Relaxed point defects in Nb4N3 (I4/mmm)

Each is one defect in a periodic cell, named by the atoms that it adds and removes. Nearby atoms may have rearranged, and its site needn't be the most stable one. Unless it was free, the lattice is the bulk crystal's, which may come from another functional.

One interstitial N atom (N31Nb40), relaxed in r2SCAN with the lattice free:
71
Lattice="0 0 8.6442 -8.7862 4.3965 0 -4.3944 -8.7956 0" pbc="T T T"
Nb -10.966 -2.191 2.049
Nb -6.582 2.198 2.047
N -8.775 -6.593 2.149
Nb -6.568 -6.573 2.052
N -4.373 -6.646 2.148
N -6.594 -4.394 2.145
N -2.19 -4.383 2.149
N -8.773 -2.191 2.148
Nb -6.576 -2.213 2.072
N -4.382 -2.212 2.144
Nb -2.191 -2.175 2.052
N -6.564 -0.005 2.146
Nb -8.791 4.311 2.134
N -10.989 -4.394 2.151
Nb -8.789 -4.38 2.218
Nb -4.399 -4.423 2.226
Nb -8.766 -0.006 2.216
Nb -4.365 -0.009 2.221
N -2.184 0.027 2.151
N -8.779 2.149 2.154
N -6.581 -6.6 4.308
Nb -4.384 -6.473 4.308
N -13.169 -4.396 4.308
Nb -10.868 -4.397 4.308
Nb -6.56 -4.407 4.308
N -10.976 -2.199 4.308
Nb -8.785 -2.207 4.308
N -6.579 -2.202 4.308
Nb -4.371 -2.182 4.308
N -2.179 -2.2 4.308
Nb -10.979 -0.001 4.308
Nb -6.582 0.006 4.308
Nb -2.287 0.002 4.308
Nb -8.774 2.122 4.308
N -6.576 2.201 4.308
Nb -4.384 2.191 4.308
Nb -8.789 -4.38 6.398
Nb -4.399 -4.423 6.391
Nb -8.766 -0.006 6.401
Nb -4.365 -0.009 6.396
N -8.775 -6.593 6.468
N -4.373 -6.646 6.469
N -10.989 -4.394 6.466
N -6.594 -4.394 6.471
N -2.19 -4.383 6.468
N -8.773 -2.191 6.469
Nb -6.576 -2.213 6.545
N -4.382 -2.212 6.473
N -6.564 -0.005 6.471
N -2.184 0.027 6.466
N -8.779 2.149 6.463
Nb -8.791 4.311 6.482
Nb -6.568 -6.573 6.565
Nb -10.966 -2.191 6.567
Nb -2.191 -2.175 6.565
Nb -6.582 2.198 6.57
Nb -4.38 -6.561 8.63
N -13.165 -4.373 8.63
Nb -10.952 -4.391 8.63
N -8.77 -4.395 8.63
Nb -6.583 -4.404 8.63
N -4.384 -4.385 8.63
Nb -8.786 -2.195 8.63
Nb -4.378 -2.198 8.63
Nb -10.968 -0.009 8.63
N -8.771 -0.004 8.63
Nb -6.575 0.005 8.63
N -4.387 -0.002 8.63
Nb -2.201 0.002 8.63
Nb -8.765 2.191 8.63
Nb -4.389 2.196 8.63
